Relaxed structures: Ca3Al3Si2NbO14

In Ca3Al3Si2NbO14, every Si atom was replaced by Ge or Sn. Each began in the structure of Ca3Al3Si2NbO14, and the atoms and the lattice relaxed within its symmetry.

Ca3Al3Si2NbO14 (P321), relaxed in PBEsol (VASP):
{"group": "P321", "cell": {"a": 7.978, "c": 4.918}, "sites": [["Al", "3f", 0, 0.7472, 0.5], ["Ca", "3e", 0, 0.4244, 0], ["Nb", "1a", 0, 0, 0], ["O", "2d", "1/3", "2/3", 0.783], ["O", "6g", 0.0852, 0.2259, 0.7573], ["O", "6g", 0.1537, 0.6839, 0.3172], ["Si", "2d", "1/3", "2/3", 0.4555]]}

Ca3Al3Si2NbO14 (P321), relaxed in revTPSS (VASP):
{"group": "P321", "cell": {"a": 8.018, "c": 4.944}, "sites": [["Al", "3f", 0, 0.747, 0.5], ["Ca", "3e", 0, 0.4253, 0], ["Nb", "1a", 0, 0, 0], ["O", "2d", "1/3", "2/3", 0.7829], ["O", "6g", 0.0869, 0.2266, 0.7572], ["O", "6g", 0.1551, 0.6856, 0.319], ["Si", "2d", "1/3", "2/3", 0.4566]]}

Ca3Al3Ge2NbO14 (P321), relaxed in PBEsol (VASP):
{"group": "P321", "cell": {"a": 8.045, "c": 4.968}, "sites": [["Al", "3f", 0, 0.7536, 0.5], ["Ca", "3e", 0, 0.4228, 0], ["Ge", "2d", "1/3", "2/3", 0.4625], ["Nb", "1a", 0, 0, 0], ["O", "2d", "1/3", "2/3", 0.8098], ["O", "6g", 0.0804, 0.2225, 0.7557], ["O", "6g", 0.1449, 0.6857, 0.3082]]}

Ca3Al3Sn2NbO14 (P321), unstable to distortion according to a learned potential, relaxed in PBEsol (VASP):
{"group": "P321", "cell": {"a": 8.148, "c": 5.055}, "sites": [["Al", "3f", 0, 0.7648, 0.5], ["Ca", "3e", 0, 0.4227, 0], ["Nb", "1a", 0, 0, 0], ["O", "2d", "1/3", "2/3", 0.8533], ["O", "6g", 0.0703, 0.2161, 0.7524], ["O", "6g", 0.1283, 0.6854, 0.2989], ["Sn", "2d", "1/3", "2/3", 0.473]]}

Ca3Al3Sn2NbO14 (P321), unstable to distortion according to a learned potential, relaxed in revTPSS (VASP):
{"group": "P321", "cell": {"a": 8.199, "c": 5.081}, "sites": [["Al", "3f", 0, 0.7652, 0.5], ["Ca", "3e", 0, 0.4226, 0], ["Nb", "1a", 0, 0, 0], ["O", "2d", "1/3", "2/3", 0.8563], ["O", "6g", 0.0714, 0.2165, 0.752], ["O", "6g", 0.1284, 0.6873, 0.2986], ["Sn", "2d", "1/3", "2/3", 0.4737]]}

Ca3Al3Ge2NbO14 (P321), held on the lattice of Ca3Al3Si2NbO14, relaxed in r2SCAN (VASP):
{"group": "P321", "cell": {"a": 8.019, "c": 4.916}, "sites": [["Al", "3f", 0, 0.7522, 0.5], ["Ca", "3e", 0, 0.4232, 0], ["Ge", "2d", "1/3", "2/3", 0.4615], ["Nb", "1a", 0, 0, 0], ["O", "2d", "1/3", "2/3", 0.8107], ["O", "6g", 0.0823, 0.2235, 0.7547], ["O", "6g", 0.1458, 0.6871, 0.3082]]}

Ca3Al3Ge2NbO14 (P321), held on the lattice of Ca3Al3Si2NbO14, relaxed in PBEsol (VASP):
{"group": "P321", "cell": {"a": 7.978, "c": 4.918}, "sites": [["Al", "3f", 0, 0.7552, 0.5], ["Ca", "3e", 0, 0.4241, 0], ["Ge", "2d", "1/3", "2/3", 0.4614], ["Nb", "1a", 0, 0, 0], ["O", "2d", "1/3", "2/3", 0.8114], ["O", "6g", 0.0774, 0.2229, 0.7543], ["O", "6g", 0.1444, 0.6864, 0.3053]]}
